Relaxed structures from a DFT study of SiI2 adsorbed on Si-terminated hexagonal MoSi2(10-11)

They can include metastable forms and reference structures, such as a clean host or a free molecule. Learned potentials proposed many of the starting structures, and made any amorphous part.

A slab (I2Mo18Si43), relaxed in rev-vdW-DF2 with the first 27 atoms held:
63
Lattice="10.3614 0 0 -1.1248 10.3002 0 0 0 22.5" pbc="T T F"
Si 4.466 0.665 6
Si 9.451 2.389 6.018
Si 7.545 4.098 6
Si 2.169 5.822 6.018
Si 0.262 7.532 6
Si 5.248 9.255 6.018
Si 1.502 1.751 6.596
Si 4.58 5.184 6.596
Si 7.659 8.617 6.596
Si 7.383 1.099 7.139
Mo 5.476 2.832 7.148
Si 0.1 4.532 7.139
Mo 8.555 6.265 7.148
Si 3.179 7.965 7.139
Mo 1.273 9.699 7.148
Mo 9.818 0.487 7.717
Mo 2.536 3.92 7.717
Mo 5.614 7.354 7.717
Si 3.408 1.566 8.296
Mo 8.417 3.292 8.287
Si 6.487 4.999 8.296
Mo 1.134 6.726 8.287
Si -0.796 8.433 8.296
Mo 4.213 10.159 8.287
Si 0.491 2.657 8.839
Si 3.57 6.09 8.839
Si 6.649 9.524 8.839
Si 1.393 0.367 9.362
Si 6.358 2.099 9.413
Si 4.458 3.807 9.374
Si 9.441 5.543 9.42
Si 7.543 7.239 9.371
Si 2.17 8.97 9.426
Si 8.754 1.478 10.037
Si 1.486 4.909 10.083
Si 4.569 8.338 10.077
Mo 2.353 2.537 10.53
Mo 5.419 5.987 10.472
Mo 8.495 9.428 10.484
Si 7.347 4.274 10.588
Si 0.062 7.686 10.565
Si 4.256 0.852 10.696
Mo 6.722 0.197 11.106
Mo 9.764 3.638 11.122
Mo 2.501 7.047 11.202
Mo 5.335 3.081 11.642
Mo 8.333 6.497 11.606
Mo 1 9.877 11.581
Si 0.23 1.289 11.82
Si 3.384 4.674 11.85
Si 6.458 8.159 11.851
Si 7.724 2.374 12.206
Si 0.353 5.86 12.248
Si 3.398 9.236 12.271
Si 8.745 0.031 12.849
Si 1.334 3.521 12.801
Si 6.332 5.212 12.831
Si 4.589 6.866 12.818
Si 9.348 8.577 12.823
Si 2.444 1.484 13.098
Si 4.549 2.282 13.866
I 4.115 10.15 14.809
I 4.447 3.504 16.032

A slab (I2Mo18Si43), relaxed in rev-vdW-DF2 with the first 27 atoms held:
63
Lattice="10.3614 0 0 -1.1248 10.3002 0 0 0 22.5" pbc="T T F"
Si 4.466 0.665 6
Si 9.451 2.389 6.018
Si 7.545 4.098 6
Si 2.169 5.822 6.018
Si 0.262 7.532 6
Si 5.248 9.255 6.018
Si 1.502 1.751 6.596
Si 4.58 5.184 6.596
Si 7.659 8.617 6.596
Si 7.383 1.099 7.139
Mo 5.476 2.832 7.148
Si 0.1 4.532 7.139
Mo 8.555 6.265 7.148
Si 3.179 7.965 7.139
Mo 1.273 9.699 7.148
Mo 9.818 0.487 7.717
Mo 2.536 3.92 7.717
Mo 5.614 7.354 7.717
Si 3.408 1.566 8.296
Mo 8.417 3.292 8.287
Si 6.487 4.999 8.296
Mo 1.134 6.726 8.287
Si -0.796 8.433 8.296
Mo 4.213 10.159 8.287
Si 0.491 2.657 8.839
Si 3.57 6.09 8.839
Si 6.649 9.524 8.839
Si 1.38 0.374 9.373
Si 6.363 2.109 9.419
Si 4.463 3.806 9.371
Si 9.453 5.537 9.427
Si 7.55 7.234 9.362
Si 2.154 8.965 9.413
Si 4.55 8.345 10.038
Si 8.769 1.476 10.083
Si 1.49 4.905 10.078
Mo 2.34 2.554 10.472
Mo 5.416 5.996 10.484
Mo 8.51 9.404 10.531
Si 4.269 0.841 10.587
Si 7.344 4.252 10.565
Si 0.052 7.719 10.699
Mo 6.685 0.205 11.122
Mo 2.518 7.064 11.107
Mo 9.784 3.613 11.203
Mo 5.254 3.063 11.606
Mo 8.282 6.443 11.58
Mo 1.132 9.948 11.64
Si 6.388 8.156 11.819
Si 0.306 1.241 11.851
Si 3.378 4.725 11.85
Si 7.636 2.426 12.247
Si 3.521 9.242 12.206
Si 0.317 5.802 12.273
Si 8.616 0.089 12.801
Si 3.254 1.778 12.831
Si 1.51 3.431 12.819
Si 6.268 5.144 12.823
Si 4.54 6.898 12.849
Si 8.6 8.351 13.097
Si 0.343 9.15 13.863
I 1.031 6.713 14.805
I 1.376 0.067 16.032

A slab (I2Mo18Si43), relaxed in rev-vdW-DF2 with the first 27 atoms held:
63
Lattice="10.3614 0 0 -1.1248 10.3002 0 0 0 22.5" pbc="T T F"
Si 4.466 0.665 6
Si 9.451 2.389 6.018
Si 7.545 4.098 6
Si 2.169 5.822 6.018
Si 0.262 7.532 6
Si 5.248 9.255 6.018
Si 1.502 1.751 6.596
Si 4.58 5.184 6.596
Si 7.659 8.617 6.596
Si 7.383 1.099 7.139
Mo 5.476 2.832 7.148
Si 0.1 4.532 7.139
Mo 8.555 6.265 7.148
Si 3.179 7.965 7.139
Mo 1.273 9.699 7.148
Mo 9.818 0.487 7.717
Mo 2.536 3.92 7.717
Mo 5.614 7.354 7.717
Si 3.408 1.566 8.296
Mo 8.417 3.292 8.287
Si 6.487 4.999 8.296
Mo 1.134 6.726 8.287
Si -0.796 8.433 8.296
Mo 4.213 10.159 8.287
Si 0.491 2.657 8.839
Si 3.57 6.09 8.839
Si 6.649 9.524 8.839
Si 1.391 0.37 9.377
Si 6.369 2.094 9.422
Si 4.472 3.805 9.37
Si 9.445 5.529 9.446
Si 7.539 7.229 9.375
Si 2.167 8.972 9.426
Si 8.792 1.472 10.075
Si 1.501 4.906 10.072
Si 4.582 8.346 10.076
Mo 2.33 2.55 10.487
Mo 5.448 5.987 10.479
Mo 8.504 9.409 10.482
Si 4.273 0.833 10.574
Si 7.333 4.24 10.575
Si 0.077 7.716 10.57
Mo 6.709 0.187 11.169
Mo 2.538 7.063 11.16
Mo 9.779 3.644 11.27
Mo 5.251 3.042 11.596
Mo 1.056 9.911 11.613
Mo 8.371 6.471 11.652
Si 6.498 8.152 11.846
Si 0.304 1.268 11.87
Si 3.356 4.684 11.86
Si 3.451 9.307 12.232
Si 7.629 2.303 12.272
Si 0.505 5.953 12.25
Si 8.781 0.007 12.842
Si 3.245 1.712 12.824
Si 6.095 5.095 12.83
Si 4.609 6.953 12.831
Si 9.366 8.599 12.841
Si 1.519 3.426 12.879
Si 8.848 4.675 13.403
I 7.814 2.859 15.11
I 0.097 5.675 15.23

A slab (I2Mo18Si43), relaxed in rev-vdW-DF2 with the first 27 atoms held:
63
Lattice="10.3614 0 0 -1.1248 10.3002 0 0 0 22.5" pbc="T T F"
Si 4.466 0.665 6
Si 9.451 2.389 6.018
Si 7.545 4.098 6
Si 2.169 5.822 6.018
Si 0.262 7.532 6
Si 5.248 9.255 6.018
Si 1.502 1.751 6.596
Si 4.58 5.184 6.596
Si 7.659 8.617 6.596
Si 7.383 1.099 7.139
Mo 5.476 2.832 7.148
Si 0.1 4.532 7.139
Mo 8.555 6.265 7.148
Si 3.179 7.965 7.139
Mo 1.273 9.699 7.148
Mo 9.818 0.487 7.717
Mo 2.536 3.92 7.717
Mo 5.614 7.354 7.717
Si 3.408 1.566 8.296
Mo 8.417 3.292 8.287
Si 6.487 4.999 8.296
Mo 1.134 6.726 8.287
Si -0.796 8.433 8.296
Mo 4.213 10.159 8.287
Si 0.491 2.657 8.839
Si 3.57 6.09 8.839
Si 6.649 9.524 8.839
Si 1.395 0.368 9.369
Si 6.366 2.107 9.418
Si 4.471 3.807 9.37
Si 9.46 5.531 9.426
Si 7.531 7.233 9.36
Si 2.153 8.961 9.423
Si 8.772 1.467 10.073
Si 1.503 4.903 10.06
Si 4.558 8.343 10.075
Mo 2.347 2.551 10.473
Mo 5.43 5.99 10.482
Mo 8.507 9.4 10.521
Si 4.279 0.835 10.575
Si 7.366 4.273 10.577
Si 0.059 7.698 10.652
Mo 6.695 0.206 11.166
Mo 9.793 3.612 11.183
Mo 2.504 7.055 11.159
Mo 5.263 3.049 11.606
Mo 8.304 6.47 11.644
Mo 1.076 9.936 11.609
Si 0.338 1.293 11.81
Si 3.373 4.701 11.848
Si 6.435 8.157 11.825
Si 7.666 2.426 12.232
Si 3.459 9.274 12.229
Si 0.383 5.768 12.251
Si 8.666 0.103 12.804
Si 3.262 1.737 12.817
Si 1.521 3.424 12.847
Si 6.203 5.129 12.819
Si 4.574 6.911 12.833
Si -0.893 9.006 12.955
Si 8.59 7.029 14.008
I 0.378 6.119 15.164
I 7.156 7.574 15.964

A slab (I2Mo18Si43), relaxed in rev-vdW-DF2 with the first 27 atoms held:
63
Lattice="10.3614 0 0 -1.1248 10.3002 0 0 0 22.5" pbc="T T F"
Si 4.466 0.665 6
Si 9.451 2.389 6.018
Si 7.545 4.098 6
Si 2.169 5.822 6.018
Si 0.262 7.532 6
Si 5.248 9.255 6.018
Si 1.502 1.751 6.596
Si 4.58 5.184 6.596
Si 7.659 8.617 6.596
Si 7.383 1.099 7.139
Mo 5.476 2.832 7.148
Si 0.1 4.532 7.139
Mo 8.555 6.265 7.148
Si 3.179 7.965 7.139
Mo 1.273 9.699 7.148
Mo 9.818 0.487 7.717
Mo 2.536 3.92 7.717
Mo 5.614 7.354 7.717
Si 3.408 1.566 8.296
Mo 8.417 3.292 8.287
Si 6.487 4.999 8.296
Mo 1.134 6.726 8.287
Si -0.796 8.433 8.296
Mo 4.213 10.159 8.287
Si 0.491 2.657 8.839
Si 3.57 6.09 8.839
Si 6.649 9.524 8.839
Si 1.388 0.373 9.384
Si 6.359 2.117 9.412
Si 4.465 3.803 9.383
Si 9.456 5.522 9.422
Si 7.572 7.23 9.35
Si 2.126 8.967 9.425
Si 1.496 4.902 10.05
Si 4.502 8.342 10.015
Si 8.758 1.461 10.068
Mo 2.349 2.553 10.482
Mo 5.443 6.013 10.488
Mo 8.5 9.412 10.512
Si 4.25 0.834 10.584
Si 7.37 4.25 10.599
Si 0.04 7.708 10.693
Mo 6.67 0.224 11.101
Mo 2.523 7.042 11.148
Mo 9.798 3.589 11.173
Mo 5.273 3.059 11.62
Mo 8.301 6.422 11.641
Si 6.434 8.179 11.574
Mo 1.117 9.934 11.647
Si 0.271 1.206 11.794
Si 3.365 4.685 11.84
Si 0.442 5.765 12.233
Si 3.522 9.245 12.204
Si 7.689 2.348 12.257
Si 3.261 1.787 12.822
Si 1.463 3.406 12.85
Si 6.25 5.126 12.82
Si 4.603 6.927 12.816
Si 7.447 10.223 12.806
Si 7.222 7.859 13.777
Si 9.429 6.896 13.913
I 0.395 9.101 14.303
I 9.612 5.485 15.939
